Relaxed structures: Im-3m Li(100) on Cmcm Pd3Te2(010)

5 cells of Li(100) on 2 of Pd3Te2(010), with [012] along [100]; the film is strained by +2.6% and −0.2% in the plane and −1.7% along its normal. The learned potential PET-MAD placed the film on the substrate, for up to three pairs of terminations. DFT then relaxed up to 6 Å on each side of the interface, with the rest of the substrate held and the rest of the film rigid, and the same atoms of each slab alone.

The interface (Li35Pd24Te16), relaxed in r2SCAN+rVV10:
75
Lattice="7.7499 0 0 0 7.9694 0 0 0 35.84" pbc="T T F"
Pd 1.944 1.994 7.056
Pd 5.819 1.994 7.056
Te 0.005 0.026 7.238
Te 3.88 0.026 7.238
Te 0.008 3.961 7.246
Te 3.883 3.961 7.246
Pd 1.944 5.977 7.78
Pd 5.819 5.977 7.78
Pd 1.935 0.496 9.336
Pd 5.81 0.496 9.336
Pd 1.935 3.491 9.341
Pd 5.81 3.491 9.341
Te 1.939 5.978 10.398
Te 5.814 5.978 10.398
Te 3.873 1.991 10.55
Te 7.748 1.991 10.55
Pd 0 4.525 11.584
Pd 3.875 4.525 11.584
Pd 0 7.429 11.584
Pd 3.875 7.429 11.584
Pd 3.778 2.014 13.194
Pd 7.724 1.975 13.163
Te 5.702 0.016 13.528
Te 5.77 3.943 13.627
Te 1.9 3.994 13.673
Te 1.887 0.037 13.795
Pd 3.841 5.968 14.002
Pd 7.645 5.931 14.088
Pd 7.593 0.405 15.53
Pd 3.911 0.66 15.651
Pd 0.232 3.252 15.663
Pd 3.914 3.525 15.69
Te 3.67 6.178 16.659
Te 7.513 5.825 16.823
Te 5.924 2.065 16.895
Te 2.099 2.649 17.668
Pd 5.74 7.554 17.789
Li 0.562 0.323 17.99
Pd 5.37 4.651 18.15
Li 1.848 5.707 18.315
Pd 3.082 0.258 18.479
Li 7.586 3.51 18.688
Li 4.413 2.302 19.021
Li 4.399 6.373 19.576
Li 7.196 6.038 19.743
Pd 2.923 4.184 19.797
Li 6.17 0.745 20.11
Li 1.704 1.887 20.256
Li 2.351 7.032 20.749
Li 5.133 4.12 20.862
Li 3.811 1.587 22.041
Li 7.266 3.143 22.092
Li 2.227 4.615 22.167
Li 0.347 0.039 22.335
Li 5.221 6.536 22.36
Li 6.052 0.823 23.979
Li 1.403 2.417 23.979
Li 4.503 4.01 23.979
Li 7.602 5.604 23.979
Li 2.953 7.198 23.979
Li 0.626 0.029 25.636
Li 3.726 1.623 25.636
Li 6.826 3.217 25.636
Li 2.176 4.811 25.636
Li 5.276 6.405 25.636
Li 6.05 0.832 27.273
Li 1.401 2.426 27.273
Li 4.5 4.02 27.273
Li 7.6 5.614 27.273
Li 2.95 7.208 27.273
Li 0.622 0.037 29.088
Li 3.722 1.631 29.088
Li 6.822 3.225 29.088
Li 2.172 4.819 29.088
Li 5.272 6.412 29.088

The strained slab of Im-3m Li(100) alone (Li35), relaxed in r2SCAN+rVV10:
35
Lattice="7.7499 0 0 0 7.9694 0 0 0 24" pbc="T T F"
Li 3.725 1.54 6.889
Li 6.825 3.134 6.889
Li 2.175 4.728 6.889
Li 5.275 6.322 6.889
Li 0.625 7.916 6.889
Li 6.053 0.741 8.705
Li 1.403 2.335 8.705
Li 4.503 3.929 8.705
Li 7.603 5.523 8.705
Li 2.953 7.117 8.705
Li 3.729 1.533 10.343
Li 6.829 3.127 10.343
Li 2.179 4.72 10.343
Li 5.279 6.314 10.343
Li 0.629 7.908 10.343
Li 6.055 0.732 12.002
Li 1.405 2.326 12.002
Li 4.505 3.92 12.002
Li 7.605 5.514 12.002
Li 2.955 7.108 12.002
Li 3.728 1.533 13.659
Li 6.828 3.127 13.659
Li 2.178 4.721 13.659
Li 5.278 6.314 13.659
Li 0.628 7.908 13.659
Li 6.053 0.742 15.296
Li 1.403 2.336 15.296
Li 4.503 3.93 15.296
Li 7.603 5.524 15.296
Li 2.953 7.118 15.296
Li 3.724 1.541 17.111
Li 6.824 3.134 17.111
Li 2.175 4.728 17.111
Li 5.274 6.322 17.111
Li 0.625 7.916 17.111
